Relaxed surfaces of MoN3Na3 (Pc)

Miller indices refer to the conventional cell with roughly a = 6.4 Å, b = 6.5 Å, c = 5.9 Å, beta = 119.0°. A slab's termination, or an adsorbate's site, needn't be the most stable one. Unless it was free, the lattice is the bulk crystal's, which may come from another functional.

A (010) slab (4 Mo, 12 N and 12 Na atoms), relaxed in r2SCAN:
28
Lattice="5.8961 0 0 2.7939 5.6683 0 0 0 26.5295" pbc="T T F"
Na 5.24 0.624 7.62
Na 4.04 3.756 7.653
N 6.251 4.658 7.875
N 3.374 1.818 8.662
Mo 2.89 0.13 9.13
N 3.739 5.552 9.251
Na 7.202 2.955 9.38
Na 4.292 2.959 10.663
N 6.689 5.344 10.726
Mo 5.801 0.082 10.894
N 6.095 1.716 11.594
N 3.293 4.572 12.1
Na 7.028 3.604 12.48
Na 2.464 0.475 12.577
Na 5.412 0.475 13.952
Na 4.08 3.604 14.049
N 6.241 4.572 14.429
N 3.147 1.716 14.935
Mo 2.853 0.082 15.636
N 3.741 5.344 15.804
Na 7.24 2.959 15.867
Na 4.254 2.955 17.149
N 6.687 5.552 17.278
Mo 5.839 0.13 17.4
N 6.322 1.818 17.867
N 3.303 4.658 18.654
Na 2.292 0.624 18.91
Na 6.988 3.756 18.876

A (100) slab (4 Mo, 12 N and 12 Na atoms), relaxed in r2SCAN with the first 10 atoms held:
28
Lattice="5.8961 0 0 0 6.5511 0 0 0 25.4423" pbc="T T F"
N 0.117 1.493 11.179
N 3.065 5.058 11.179
Na 4.088 0.608 12.364
Na 1.14 5.943 12.364
Na 0.942 2.456 13.078
Na 3.89 4.095 13.078
N 3.127 2.136 14.025
N 0.179 4.415 14.025
N 0.655 0.716 14.85
N 3.604 5.835 14.85
Na 3.88 2.292 7.507
Na 0.932 4.259 7.507
N 0.242 2.204 8.368
N 3.19 4.347 8.368
N 3.741 0.716 9.254
N 0.793 5.836 9.254
Mo 5.656 0.9 9.494
Mo 2.708 5.651 9.494
Na 2.226 2.583 9.926
Na 5.174 3.968 9.926
Mo 2.576 0.88 15.159
Mo 5.524 5.671 15.159
Na 5.015 2.63 15.552
Na 2.067 3.921 15.552
N 2.901 1.439 16.862
N 5.849 5.113 16.862
Na 0.763 0.725 17.543
Na 3.711 5.826 17.543
